Relaxed surfaces of Be2SeTe (P-4m2)

Miller indices refer to the conventional cell with roughly a = 3.8 Å, c = 5.4 Å. A slab's termination, or an adsorbate's site, needn't be the most stable one. Unless it was free, the lattice is the bulk crystal's, which may come from another functional.

A (112) slab (14 Be, 7 Se and 7 Te atoms), relaxed in r2SCAN+rVV10:
28
Lattice="5.4046 0 0 0 7.6329 0 0 0 25.8667" pbc="T T F"
Te 2.74 1.951 6.942
Se 2.7 5.641 7.204
Be 1.76 7.536 7.61
Be 1.567 3.865 7.709
Be 4.003 5.619 9.021
Te 5.336 0 9.091
Be 3.95 1.981 9.076
Se 5.328 3.786 9.144
Se 2.644 1.887 10.984
Be 1.301 3.716 10.968
Te 2.65 5.715 11.041
Be 1.276 0.066 11.107
Be 3.986 1.806 12.828
Te 5.339 3.796 12.933
Se 5.338 7.612 12.933
Be 3.986 5.786 13.039
Te 2.65 1.876 14.826
Be 1.276 7.526 14.76
Be 1.301 3.875 14.899
Se 2.644 5.705 14.882
Se 5.328 3.805 16.723
Be 4.003 1.972 16.845
Be 3.95 5.61 16.79
Te 5.336 7.591 16.776
Be 1.567 3.726 18.158
Be 1.76 0.055 18.256
Se 2.7 1.951 18.663
Te 2.74 5.641 18.925

A (001) slab (12 Be, 6 Se and 6 Te atoms), relaxed in r2SCAN+rVV10 with the first 10 atoms held:
24
Lattice="5.4046 0 0 0 5.4046 0 0 0 30.4296" pbc="T T F"
Be 4.053 1.351 12.52
Be 1.351 4.053 12.52
Se 0 0 13.756
Se 2.702 2.702 13.756
Be 1.351 1.351 14.992
Be 4.053 4.053 14.992
Te 2.702 0 16.451
Te 0 2.702 16.451
Be 4.053 1.351 17.91
Be 1.351 4.053 17.91
Be 4.053 1.351 8.263
Se 2.627 2.778 8.286
Se 0.076 5.329 8.286
Be 1.351 1.351 9.576
Be 4.053 4.053 9.576
Te 0.002 2.705 11.062
Te 2.7 5.402 11.062
Se 2.672 2.732 19.153
Se 0.03 5.375 19.153
Be 1.351 1.351 20.467
Be 4.053 4.053 20.467
Be 1.351 4.053 21.166
Te 2.822 0.12 21.96
Te 5.285 2.583 21.96

A (001) slab (12 Be, 6 Se and 6 Te atoms), relaxed in r2SCAN+rVV10:
24
Lattice="5.4046 0 0 0 5.4046 0 0 0 30.4296" pbc="T T F"
Te 2.702 0 6.94
Be 3.735 1.032 8.687
Be 1.67 4.372 8.687
Se 0 0 9.811
Se 2.702 2.702 9.811
Be 1.336 1.367 11.065
Be 4.069 4.038 11.065
Te 2.702 0 12.51
Te 0 2.702 12.532
Be 4.049 1.347 13.979
Be 1.356 4.058 13.979
Se 0 0 15.215
Se 2.702 2.702 15.215
Be 1.347 1.356 16.451
Be 4.058 4.049 16.451
Te 2.702 0 17.897
Te 0 2.702 17.919
Be 4.038 1.336 19.365
Be 1.367 4.069 19.365
Se 0 0 20.619
Se 2.702 2.702 20.619
Be 1.032 1.67 21.742
Be 4.372 3.735 21.742
Te 0 2.702 23.49

A (112) slab (20 Be, 10 Se and 10 Te atoms), relaxed in r2SCAN+rVV10 with the first 16 atoms held:
40
Lattice="5.4046 0 0 0 7.6329 0 0 0 31.5914" pbc="T T F"
Be 4.053 1.809 12.855
Te 0 3.796 12.933
Se 0 7.612 12.933
Be 4.053 5.782 13.012
Te 2.702 1.882 14.842
Se 2.702 5.699 14.842
Be 1.351 7.528 14.763
Be 1.351 3.869 14.92
Se 0 3.785 16.75
Be 4.053 5.615 16.671
Te 0 7.602 16.75
Be 4.053 1.956 16.829
Be 1.351 3.701 18.579
Be 1.351 0.042 18.737
Se 2.702 1.872 18.658
Te 2.702 5.688 18.658
Te 2.81 1.951 6.947
Se 2.762 5.641 7.195
Be 1.825 7.537 7.608
Be 1.631 3.864 7.705
Be 4.068 5.619 9.011
Te 5.402 0 9.091
Be 4.015 1.981 9.083
Se 5.394 3.786 9.144
Se 2.713 1.885 10.997
Be 1.369 3.713 10.969
Te 2.714 5.715 11.026
Be 1.341 0.068 11.107
Be 4.043 1.783 20.484
Te 0.012 3.769 20.565
Be 4.071 5.771 20.623
Se 0.01 7.599 20.594
Se 2.692 5.698 22.447
Te 2.7 1.851 22.5
Be 1.313 7.503 22.508
Be 1.366 3.865 22.58
Be 4.333 5.62 23.886
Be 4.527 1.947 23.984
Se 0.06 3.843 24.397
Te 0.108 7.533 24.645
